Relaxed structures from a DFT study of C2H5 adsorbed on N/Ti-terminated TiN(100)

They can include metastable forms and reference structures, such as a clean host or a free molecule. Learned potentials proposed many of the starting structures, and made any amorphous part.

A slab (C2H5N48Ti48), relaxed in rev-vdW-DF2 with the first 48 atoms held:
103
Lattice="10.7848 0 0 -4.148 9.9552 0 0 0 22.5" pbc="T T F"
N 0.01 0 6
Ti 2.084 0.415 6
N 4.158 0.83 6
Ti 6.232 1.244 6
N 8.306 1.659 6
Ti -0.405 2.074 6
N 1.669 2.489 6
Ti 3.743 2.904 6
N 5.817 3.318 6
Ti 7.891 3.733 6
N -0.82 4.148 6
Ti 1.254 4.563 6
N 3.328 4.978 6
Ti 5.402 5.392 6
N 7.476 5.807 6
Ti -1.234 6.222 6
N 0.84 6.637 6
Ti 2.914 7.052 6
N 4.988 7.466 6
Ti 7.062 7.881 6
N -1.649 8.296 6
Ti 0.425 8.711 6
N 2.499 9.126 6
Ti 4.573 9.54 6
Ti 0.01 0 8.115
N 2.084 0.415 8.115
Ti 4.158 0.83 8.115
N 6.232 1.244 8.115
Ti 8.306 1.659 8.115
N -0.405 2.074 8.115
Ti 1.669 2.489 8.115
N 3.743 2.904 8.115
Ti 5.817 3.318 8.115
N 7.891 3.733 8.115
Ti -0.82 4.148 8.115
N 1.254 4.563 8.115
Ti 3.328 4.978 8.115
N 5.402 5.392 8.115
Ti 7.476 5.807 8.115
N -1.234 6.222 8.115
Ti 0.84 6.637 8.115
N 2.914 7.052 8.115
Ti 4.988 7.466 8.115
N 7.062 7.881 8.115
Ti -1.649 8.296 8.115
N 0.425 8.711 8.115
Ti 2.499 9.126 8.115
N 4.573 9.54 8.115
Ti 2.092 0.421 10.22
N 4.161 0.828 10.244
Ti 6.237 1.208 10.224
N 8.306 1.659 10.247
Ti -0.403 2.077 10.226
N 1.669 2.487 10.241
Ti 3.74 2.894 10.222
N 5.818 3.312 10.245
Ti 7.894 3.736 10.227
N -0.82 4.147 10.244
Ti 1.252 4.556 10.223
N 3.328 4.983 10.245
Ti 5.405 5.402 10.22
N 7.475 5.806 10.241
Ti -1.24 6.217 10.223
N 0.839 6.637 10.248
Ti 2.911 7.087 10.225
N 4.985 7.468 10.245
Ti 7.054 7.875 10.221
N -1.644 8.297 10.245
Ti 0.459 8.722 10.225
N 2.499 9.126 10.249
Ti 4.537 9.531 10.225
N -4.144 9.953 10.244
Ti 0.015 0.001 12.23
Ti 4.159 0.828 12.239
Ti 1.67 2.486 12.238
Ti 5.816 3.324 12.23
Ti -0.82 4.147 12.24
Ti 3.328 4.971 12.232
Ti 7.474 5.807 12.238
Ti 0.841 6.639 12.241
Ti 4.986 7.465 12.239
Ti -1.655 8.294 12.232
Ti 8.305 1.658 12.251
N 2.084 0.412 12.384
N 6.226 1.258 12.351
N -0.405 2.071 12.387
N 3.744 2.904 12.385
N 7.889 3.733 12.387
N 1.255 4.563 12.386
N 5.4 5.391 12.384
N -1.234 6.223 12.386
N 2.914 7.042 12.376
N 7.062 7.882 12.385
N 0.416 8.706 12.374
N 4.587 9.539 12.351
Ti 2.502 9.127 12.487
H 7.533 1.435 14.735
C 2.585 9.348 14.666
H 8.752 0.16 15.015
H 1.553 9.589 14.986
H 2.817 8.358 15.103
C 7.703 0.441 15.206
H 7.614 0.621 16.294

A slab (C2H5N48Ti48), relaxed in rev-vdW-DF2 with the first 48 atoms held:
103
Lattice="10.7848 0 0 -4.148 9.9552 0 0 0 22.5" pbc="T T F"
N 0.01 0 6
Ti 2.084 0.415 6
N 4.158 0.83 6
Ti 6.232 1.244 6
N 8.306 1.659 6
Ti -0.405 2.074 6
N 1.669 2.489 6
Ti 3.743 2.904 6
N 5.817 3.318 6
Ti 7.891 3.733 6
N -0.82 4.148 6
Ti 1.254 4.563 6
N 3.328 4.978 6
Ti 5.402 5.392 6
N 7.476 5.807 6
Ti -1.234 6.222 6
N 0.84 6.637 6
Ti 2.914 7.052 6
N 4.988 7.466 6
Ti 7.062 7.881 6
N -1.649 8.296 6
Ti 0.425 8.711 6
N 2.499 9.126 6
Ti 4.573 9.54 6
Ti 0.01 0 8.115
N 2.084 0.415 8.115
Ti 4.158 0.83 8.115
N 6.232 1.244 8.115
Ti 8.306 1.659 8.115
N -0.405 2.074 8.115
Ti 1.669 2.489 8.115
N 3.743 2.904 8.115
Ti 5.817 3.318 8.115
N 7.891 3.733 8.115
Ti -0.82 4.148 8.115
N 1.254 4.563 8.115
Ti 3.328 4.978 8.115
N 5.402 5.392 8.115
Ti 7.476 5.807 8.115
N -1.234 6.222 8.115
Ti 0.84 6.637 8.115
N 2.914 7.052 8.115
Ti 4.988 7.466 8.115
N 7.062 7.881 8.115
Ti -1.649 8.296 8.115
N 0.425 8.711 8.115
Ti 2.499 9.126 8.115
N 4.573 9.54 8.115
N 0.009 0.001 10.243
Ti 2.081 0.408 10.224
N 4.157 0.835 10.245
Ti 6.235 1.258 10.225
N 8.304 1.661 10.242
Ti -0.412 2.069 10.223
N 1.669 2.49 10.246
Ti 3.743 2.942 10.225
N 5.814 3.321 10.245
Ti 7.879 3.725 10.224
N -0.815 4.15 10.245
Ti 1.289 4.576 10.224
N 3.329 4.977 10.25
Ti 5.367 5.378 10.225
N 7.471 5.806 10.244
Ti -1.226 6.229 10.221
N 0.843 6.635 10.245
Ti 2.915 7.015 10.225
N 4.987 7.467 10.246
Ti 7.067 7.887 10.223
N -1.648 8.296 10.241
Ti 0.422 8.7 10.22
N 2.499 9.121 10.245
Ti 4.574 9.55 10.223
Ti 0.01 0.001 12.239
Ti 4.156 0.824 12.23
Ti 8.304 1.661 12.239
Ti 1.669 2.491 12.237
Ti -0.826 4.147 12.232
Ti 7.48 5.81 12.229
Ti 0.842 6.635 12.242
Ti 4.986 7.468 12.238
Ti -1.648 8.295 12.237
Ti 2.498 9.132 12.232
Ti 5.815 3.319 12.253
N 2.084 0.417 12.387
N 6.229 1.242 12.386
N -0.405 2.076 12.386
N 3.739 2.888 12.351
N 7.891 3.738 12.385
N 1.244 4.561 12.373
N 5.414 5.403 12.351
N -1.235 6.221 12.384
N 2.914 7.062 12.376
N 7.06 7.881 12.387
N 0.426 8.712 12.384
N 4.571 9.54 12.386
Ti 3.332 4.978 12.486
H 5.033 3.238 14.723
C 3.493 4.801 14.666
H 2.639 4.175 14.986
H 5.651 4.888 15.014
H 3.321 5.802 15.104
C 4.798 4.216 15.201
H 4.787 4.007 16.287

A slab (C2H5N48Ti48), relaxed in rev-vdW-DF2 with the first 48 atoms held:
103
Lattice="10.7848 0 0 -4.148 9.9552 0 0 0 22.5" pbc="T T F"
N 0.01 0 6
Ti 2.084 0.415 6
N 4.158 0.83 6
Ti 6.232 1.244 6
N 8.306 1.659 6
Ti -0.405 2.074 6
N 1.669 2.489 6
Ti 3.743 2.904 6
N 5.817 3.318 6
Ti 7.891 3.733 6
N -0.82 4.148 6
Ti 1.254 4.563 6
N 3.328 4.978 6
Ti 5.402 5.392 6
N 7.476 5.807 6
Ti -1.234 6.222 6
N 0.84 6.637 6
Ti 2.914 7.052 6
N 4.988 7.466 6
Ti 7.062 7.881 6
N -1.649 8.296 6
Ti 0.425 8.711 6
N 2.499 9.126 6
Ti 4.573 9.54 6
Ti 0.01 0 8.115
N 2.084 0.415 8.115
Ti 4.158 0.83 8.115
N 6.232 1.244 8.115
Ti 8.306 1.659 8.115
N -0.405 2.074 8.115
Ti 1.669 2.489 8.115
N 3.743 2.904 8.115
Ti 5.817 3.318 8.115
N 7.891 3.733 8.115
Ti -0.82 4.148 8.115
N 1.254 4.563 8.115
Ti 3.328 4.978 8.115
N 5.402 5.392 8.115
Ti 7.476 5.807 8.115
N -1.234 6.222 8.115
Ti 0.84 6.637 8.115
N 2.914 7.052 8.115
Ti 4.988 7.466 8.115
N 7.062 7.881 8.115
Ti -1.649 8.296 8.115
N 0.425 8.711 8.115
Ti 2.499 9.126 8.115
N 4.573 9.54 8.115
Ti 2.087 0.418 10.227
N 4.158 0.829 10.244
Ti 6.229 1.237 10.223
N 8.305 1.665 10.245
Ti -0.402 2.083 10.22
N 1.668 2.488 10.241
Ti 3.738 2.899 10.223
N 5.817 3.318 10.248
Ti 7.888 3.769 10.225
N -0.823 4.15 10.245
Ti 1.247 4.556 10.221
N 3.334 4.979 10.245
Ti 5.437 5.403 10.225
N 7.477 5.807 10.249
Ti -1.27 6.212 10.225
N 0.834 6.635 10.244
Ti 2.921 7.058 10.221
N 4.991 7.464 10.244
Ti 7.067 7.845 10.224
N -1.65 8.295 10.247
Ti 0.426 8.714 10.226
N 2.499 9.124 10.241
Ti 4.57 9.531 10.222
N -4.138 9.949 10.245
Ti 0.009 0.005 12.23
Ti 4.158 0.829 12.24
Ti 8.306 1.653 12.232
Ti 1.667 2.489 12.238
Ti 5.819 3.32 12.241
Ti -0.821 4.147 12.239
Ti 3.323 4.976 12.232
Ti 0.845 6.638 12.23
Ti 4.989 7.465 12.239
Ti 2.5 9.123 12.238
Ti -1.651 8.295 12.251
N 2.082 0.414 12.387
N 6.233 1.245 12.386
N -0.407 2.072 12.384
N 3.744 2.904 12.386
N 7.892 3.723 12.376
N 1.255 4.564 12.385
N 5.393 5.387 12.374
N -1.221 6.221 12.351
N 2.913 7.048 12.384
N 7.056 7.895 12.351
N 0.425 8.708 12.387
N 4.574 9.541 12.385
Ti 7.479 5.808 12.487
C 7.559 6.03 14.666
H -2.399 8.062 14.733
H 6.529 6.284 14.982
H -1.199 6.772 15.023
H 7.777 5.038 15.105
C -2.245 7.067 15.208
H -2.338 7.252 16.294
